Relaxed crystal structures

Bi2NiTiO6 (Pc), relaxed in r2SCAN+U:
{"group": "Pc", "cell": {"a": 7.933, "b": 5.586, "c": 5.657, "beta": 89.7}, "sites": [["Ni", "2a", 0.011, 0.2439, 0.022], ["Ti", "2a", 0.5195, 0.2486, 0.0399], ["Bi", "2a", 0.2731, 0.7432, 0.0938], ["Bi", "2a", 0.8071, 0.7301, 0.079], ["O", "2a", 0.266, 0.3139, -0.0244], ["O", "2a", 0.7463, 0.1839, -0.0089], ["O", "2a", 0.959, 0.4696, 0.295], ["O", "2a", 0.0312, 0.9312, 0.1971], ["O", "2a", 0.5311, 0.5077, 0.243], ["O", "2a", 0.4633, 0.001, 0.2536]]}

Pb2TiTcO6 (Amm2), relaxed in r2SCAN+U:
{"group": "Amm2", "cell": {"a": 15.861, "b": 5.608, "c": 5.672}, "sites": [["Tc", "4c", 0.1262, 0, 0.016], ["Ti", "4c", 0.3759, 0, 0.0392], ["Pb", "2a", 0, 0, 0.5481], ["Pb", "4c", 0.2534, 0, 0.5591], ["Pb", "2b", 0.5, 0, 0.5674], ["O", "2a", 0, 0, 0.0034], ["O", "4c", 0.2535, 0, -0.0013], ["O", "2b", 0.5, 0, -0.0049], ["O", "8f", 0.1261, 0.255, 0.2578], ["O", "8f", 0.376, 0.2543, 0.2486]]}

Ba3Ti2Tc2O11 (Cmm2), relaxed in r2SCAN+U:
{"group": "Cmm2", "cell": {"a": 4.026, "b": 28.424, "c": 4.019}, "sites": [["Ba", "2a", 0, 0, 0], ["Ba", "4e", 0, 0.143, 0.0084], ["Ti", "4e", 0, 0.2887, 0.5393], ["Tc", "4e", 0, 0.4288, 0.4999], ["O", "2b", 0, 0.5, 0.5008], ["O", "4e", 0, 0.0716, 0.5007], ["O", "4e", 0, 0.2183, 0.4956], ["O", "4e", 0, 0.2929, 0.977], ["O", "4e", 0, 0.3574, 0.4917], ["O", "4e", 0, 0.429, 0.9997]]}

Ba3Ti2Tc2O11 (C2/m), relaxed in r2SCAN+U:
{"group": "C2/m11", "cell": {"a": 4.018, "b": 28.349, "c": 4.038, "alpha": 89.08}, "sites": [["Ba", "2a", 0, 0, 0], ["Ba", "4i", 0, 0.143, 0.9754], ["Ti", "4i", 0, 0.2881, 0.5665], ["Tc", "4i", 0, 0.4287, 0.5076], ["O", "2d", 0, 0.5, 0.5], ["O", "4i", 0, 0.0717, 0.4919], ["O", "4i", 0, 0.2183, 0.4949], ["O", "4i", 0, 0.2923, 0.9973], ["O", "4i", 0, 0.357, 0.5074], ["O", "4i", 0, 0.4288, 0.0072]]}

Ba3Ti2Tc2O11 (Cmm2), relaxed in r2SCAN:
{"group": "Cmm2", "cell": {"a": 4.023, "b": 28.375, "c": 4.024}, "sites": [["Ba", "2a", 0, 0, 0], ["Ba", "4e", 0, 0.1433, 0.0089], ["Ti", "4e", 0, 0.2886, 0.541], ["Tc", "4e", 0, 0.4287, 0.4999], ["O", "2b", 0, 0.5, 0.5009], ["O", "4e", 0, 0.0717, 0.5007], ["O", "4e", 0, 0.2182, 0.4953], ["O", "4e", 0, 0.2926, 0.976], ["O", "4e", 0, 0.3572, 0.4916], ["O", "4e", 0, 0.4289, 0.9997]]}

Ba3Ti2Tc2O11 (P2/m), relaxed in r2SCAN+U:
{"group": "P2/m", "cell": {"a": 4.117, "b": 3.929, "c": 14.097, "beta": 96.89}, "sites": [["Ba", "1a", 0, 0, 0], ["Ba", "2m", 0.1221, 0, 0.2873], ["Ti", "2n", 0.4158, 0.5, 0.8577], ["Tc", "2n", 0.3311, 0.5, 0.5711], ["O", "1e", 0.5, 0.5, 0], ["O", "2m", 0.3241, 0, 0.5775], ["O", "2m", 0.456, 0, 0.8581], ["O", "2n", 0.0324, 0.5, 0.1432], ["O", "2n", 0.1776, 0.5, 0.4286], ["O", "2n", 0.3883, 0.5, 0.7156]]}

Ba3Ti2Tc2O11 (Pm), relaxed in r2SCAN+U:
{"group": "Pm", "cell": {"a": 4.12, "b": 3.93, "c": 14.092, "beta": 96.87}, "sites": [["Ba", "1a", 0.992, 0, 0], ["Ba", "1a", 0.1162, 0, 0.2874], ["Ba", "1a", 0.8801, 0, 0.7127], ["Ti", "1b", 0.4169, 0.5, 0.8578], ["Ti", "1b", 0.5335, 0.5, 0.1422], ["Tc", "1b", 0.334, 0.5, 0.5712], ["Tc", "1b", 0.6723, 0.5, 0.4289], ["O", "1b", 0.5098, 0.5, 0], ["O", "1a", 0.3268, 0, 0.5776], ["O", "1a", 0.6784, 0, 0.4225], ["O", "1a", 0.4579, 0, 0.858], ["O", "1a", 0.5747, 0, 0.1421], ["O", "1b", 0.0878, 0.5, 0.1431], ["O", "1b", 0.9704, 0.5, 0.857], ["O", "1b", 0.1809, 0.5, 0.4286], ["O", "1b", 0.8247, 0.5, 0.5714], ["O", "1b", 0.3908, 0.5, 0.7157], ["O", "1b", 0.6242, 0.5, 0.2845]]}

Sr3Ti2Tc2O11 (Cmm2), relaxed in r2SCAN+U:
{"group": "Cmm2", "cell": {"a": 3.944, "b": 28.025, "c": 3.946}, "sites": [["Sr", "2a", 0, 0, 0.003], ["Sr", "4e", 0, 0.1431, 0.0187], ["Ti", "4e", 0, 0.2898, 0.5396], ["Tc", "4e", 0, 0.4291, 0.5034], ["O", "2b", 0, 0.5, 0.5051], ["O", "4e", 0, 0.0714, 0.5035], ["O", "4e", 0, 0.2172, 0.5007], ["O", "4e", 0, 0.2957, 0.9906], ["O", "4e", 0, 0.3578, 0.4927], ["O", "4e", 0, 0.4293, 1.0031]]}
